Relaxed point defects in InAsSe (Pnma)

Each is one defect in a periodic cell, named by the atoms that it adds and removes. Nearby atoms may have rearranged, and its site needn't be the most stable one. Unless it was free, the lattice is the bulk crystal's, which may come from another functional.

Se in place of one As atom (As15In16Se17, charge -2, atomic moments summing to 0.5 μB), relaxed in r2SCAN+rVV10:
48
Lattice="7.4945 -7.7867 0 7.4945 7.7867 0 0 0 11.0139" pbc="T T T"
As 11.204 -2.945 0.847
As 11.186 0.932 0.846
As 3.67 -2.946 0.851
As 3.691 0.938 0.881
In 8.583 0.969 0.889
In 8.557 4.849 0.882
In 8.611 -2.919 1.037
Se 6.974 2.896 1.625
Se 7.002 -0.959 1.702
Se 6.939 6.764 1.67
Se 7.035 -4.882 1.762
In 1.242 0.872 1.949
Se 3.585 -1.076 3.808
Se 10.655 -1.073 3.754
Se 10.954 2.848 3.808
Se 3.476 2.923 3.81
In 4.977 4.988 4.442
In 5.107 -3.063 4.527
In 12.769 0.759 4.485
As 7.598 4.818 4.47
In 5.026 0.967 4.566
As 7.628 1.053 4.628
As 7.689 -2.778 4.701
Se 0.928 0.915 4.692
As 7.548 6.814 6.02
As 7.515 -0.85 6.312
As 7.523 3.006 6.256
In 10.127 -4.829 6.445
In 2.673 -1.008 6.433
In 10.132 -0.908 6.398
In 10.151 2.927 6.363
As 7.565 -4.413 6.561
Se 11.766 -2.841 7.12
Se 4.273 -2.946 7.193
Se 4.225 1.007 7.194
Se 11.618 1.014 7.296
Se 7.802 -6.85 9.206
Se 7.698 0.951 9.304
Se 7.698 4.831 9.284
Se 7.764 -2.924 9.415
In 13.724 -0.893 10.034
In 6.094 2.895 10.032
In 6.13 -1.006 10.108
In 6.303 -5.001 10.151
As 3.516 -0.976 10.211
As 11.108 -1.01 10.17
As 3.483 2.873 10.225
As 11.165 2.885 10.167

Se in place of one As atom (As31In32Se33, charge +1), relaxed in r2SCAN+rVV10:
96
Lattice="14.9889 0 0 7.4945 -7.7867 11.0139 7.4945 -7.7867 -11.0139" pbc="T T T"
Se 14.628 -8.774 -9.319
Se 22.131 -8.749 -9.292
Se 10.846 -8.752 -7.173
Se 18.389 -8.776 -7.182
In 12.437 -10.71 -6.436
In 19.948 -10.738 -6.408
In 12.44 -6.811 -6.43
In 19.823 -6.81 -6.356
As 15.037 -10.706 -6.332
As 22.549 -10.727 -6.306
As 15.042 -6.814 -6.329
Se 7.455 -6.812 -6.195
As 14.923 -8.761 -4.658
As 14.922 -4.868 -4.656
In 10.07 -8.779 -4.554
As 22.434 -8.838 -4.572
In 10.069 -4.857 -4.55
As 7.444 -4.795 -4.572
In 17.517 -8.792 -4.534
In 17.517 -4.84 -4.53
Se 11.622 -10.721 -3.796
Se 19.109 -10.722 -3.79
Se 11.607 -6.819 -3.792
Se 19.095 -6.818 -3.775
Se 4.12 -2.912 -3.789
Se 11.619 -2.915 -3.794
Se 15.357 -10.706 -1.683
Se 22.843 -10.679 -1.722
Se 7.861 -6.81 -1.672
Se 15.365 -6.811 -1.681
Se 7.852 -2.938 -1.721
Se 15.358 -2.913 -1.682
In 13.783 -12.655 -0.917
In 21.285 -12.653 -0.939
In 13.792 -8.757 -0.904
In 21.274 -8.751 -0.881
In 6.286 -4.872 -0.881
In 13.794 -4.866 -0.905
In 6.295 -0.968 -0.937
In 13.782 -0.97 -0.916
As 18.686 -12.653 -0.828
As 26.172 -12.658 -0.822
As 11.192 -8.758 -0.816
As 18.678 -8.763 -0.806
As 11.193 -4.872 -0.816
As 18.678 -4.866 -0.807
As 3.696 -0.976 -0.828
As 11.182 -0.972 -0.822
As 18.806 -14.6 0.841
As 26.29 -14.601 0.847
As 11.305 -10.709 0.844
As 11.305 -2.919 0.844
In 16.206 -14.601 0.902
In 23.689 -14.603 0.932
In 16.196 -10.714 0.945
As 18.797 -10.714 0.854
In 23.697 -10.7 0.94
As 11.311 -6.814 0.858
As 18.786 -6.813 0.863
As 3.808 -2.913 0.854
In 8.708 -2.934 0.941
In 16.197 -2.919 0.946
In 8.712 -6.817 0.968
In 16.188 -6.817 0.955
Se 14.635 -12.673 1.722
Se 22.121 -12.649 1.693
Se 14.625 -8.774 1.734
Se 22.124 -8.766 1.733
Se 7.135 -4.871 1.733
Se 14.625 -4.863 1.732
Se 18.339 -12.656 3.842
Se 25.879 -12.63 3.836
Se 10.865 -8.76 3.828
Se 18.356 -8.755 3.829
Se 10.865 -4.861 3.827
Se 18.357 -4.868 3.829
In 12.454 -10.672 4.607
In 19.931 -10.699 4.58
In 12.438 -6.812 4.589
In 19.94 -6.813 4.584
As 15.054 -10.69 4.709
As 22.531 -10.711 4.683
As 7.552 -6.815 4.684
As 15.041 -6.815 4.683
As 22.421 -8.763 6.358
As 14.941 -8.741 6.376
As 7.432 -4.865 6.357
As 14.941 -4.888 6.377
In 10.032 -8.749 6.458
In 17.545 -8.747 6.458
In 10.032 -4.883 6.457
In 17.545 -4.885 6.458
Se 11.619 -6.817 7.218
Se 19.129 -6.817 7.22
Se 7.856 -6.812 9.307
Se 15.37 -6.81 9.31

As in place of one Se atom (As33In32Se31, charge -1), relaxed in r2SCAN+rVV10:
96
Lattice="14.9889 0 0 7.4945 -7.7867 11.0139 7.4945 -7.7867 -11.0139" pbc="T T T"
Se 14.636 -8.768 -9.301
Se 22.12 -8.762 -9.299
Se 10.865 -8.752 -7.177
Se 18.372 -8.755 -7.192
In 12.443 -10.701 -6.434
In 19.947 -10.704 -6.433
In 12.451 -6.811 -6.437
In 19.947 -6.812 -6.423
As 15.044 -10.71 -6.344
As 22.546 -10.714 -6.341
As 7.558 -6.814 -6.309
As 15.053 -6.814 -6.34
As 14.935 -8.76 -4.668
As 14.934 -4.867 -4.669
In 17.534 -8.764 -4.564
As 22.432 -8.765 -4.642
As 7.444 -4.863 -4.641
In 17.533 -4.869 -4.563
In 10.04 -8.754 -4.533
In 10.042 -4.877 -4.531
Se 11.616 -10.715 -3.804
Se 19.108 -10.713 -3.805
Se 11.641 -6.817 -3.809
Se 19.103 -6.817 -3.8
Se 4.118 -2.921 -3.805
Se 11.618 -2.919 -3.802
As 7.935 -6.809 -1.872
Se 15.373 -10.704 -1.691
Se 22.842 -10.727 -1.706
Se 15.371 -6.81 -1.702
Se 7.853 -2.891 -1.706
Se 15.374 -2.915 -1.691
In 21.322 -8.655 -1.007
In 6.332 -4.968 -1.009
In 13.792 -12.642 -0.918
In 21.286 -12.646 -0.917
In 13.8 -8.754 -0.912
In 13.8 -4.867 -0.912
In 6.296 -0.975 -0.916
In 13.791 -0.981 -0.916
As 18.686 -12.655 -0.818
As 26.18 -12.652 -0.828
As 11.204 -8.751 -0.817
As 18.707 -8.783 -0.823
As 11.203 -4.877 -0.819
As 18.705 -4.845 -0.824
As 3.697 -0.973 -0.817
As 11.19 -0.975 -0.826
In 8.689 -6.816 0.714
As 18.798 -14.6 0.849
As 26.291 -14.599 0.842
As 11.292 -10.707 0.843
As 18.829 -6.813 0.824
As 11.291 -2.922 0.842
In 16.197 -14.602 0.94
In 23.688 -14.603 0.926
In 16.215 -10.711 0.943
As 18.814 -10.71 0.85
In 23.671 -10.677 0.908
As 11.312 -6.813 0.865
In 16.231 -6.816 0.922
In 8.681 -2.955 0.908
As 3.822 -2.917 0.85
In 16.214 -2.92 0.942
Se 14.625 -12.658 1.713
Se 22.132 -12.654 1.712
Se 14.651 -8.76 1.709
Se 22.14 -8.743 1.7
Se 7.151 -4.893 1.699
Se 14.65 -4.875 1.711
Se 18.359 -12.653 3.84
Se 25.869 -12.652 3.825
Se 10.872 -8.762 3.82
Se 18.363 -8.756 3.825
Se 10.873 -4.858 3.819
Se 18.366 -4.863 3.824
In 12.455 -10.702 4.583
In 19.937 -10.704 4.581
In 12.443 -6.811 4.572
In 19.945 -6.811 4.573
As 15.052 -10.701 4.675
As 22.537 -10.703 4.669
As 7.555 -6.814 4.662
As 15.043 -6.815 4.673
As 14.935 -8.759 6.345
As 22.426 -8.758 6.343
As 7.438 -4.869 6.343
As 14.934 -4.869 6.343
In 10.038 -8.763 6.444
In 10.039 -4.868 6.442
In 17.533 -4.87 6.45
In 17.533 -8.763 6.451
Se 11.613 -6.817 7.205
Se 19.112 -6.817 7.205
Se 7.862 -6.811 9.322
Se 15.355 -6.809 9.314
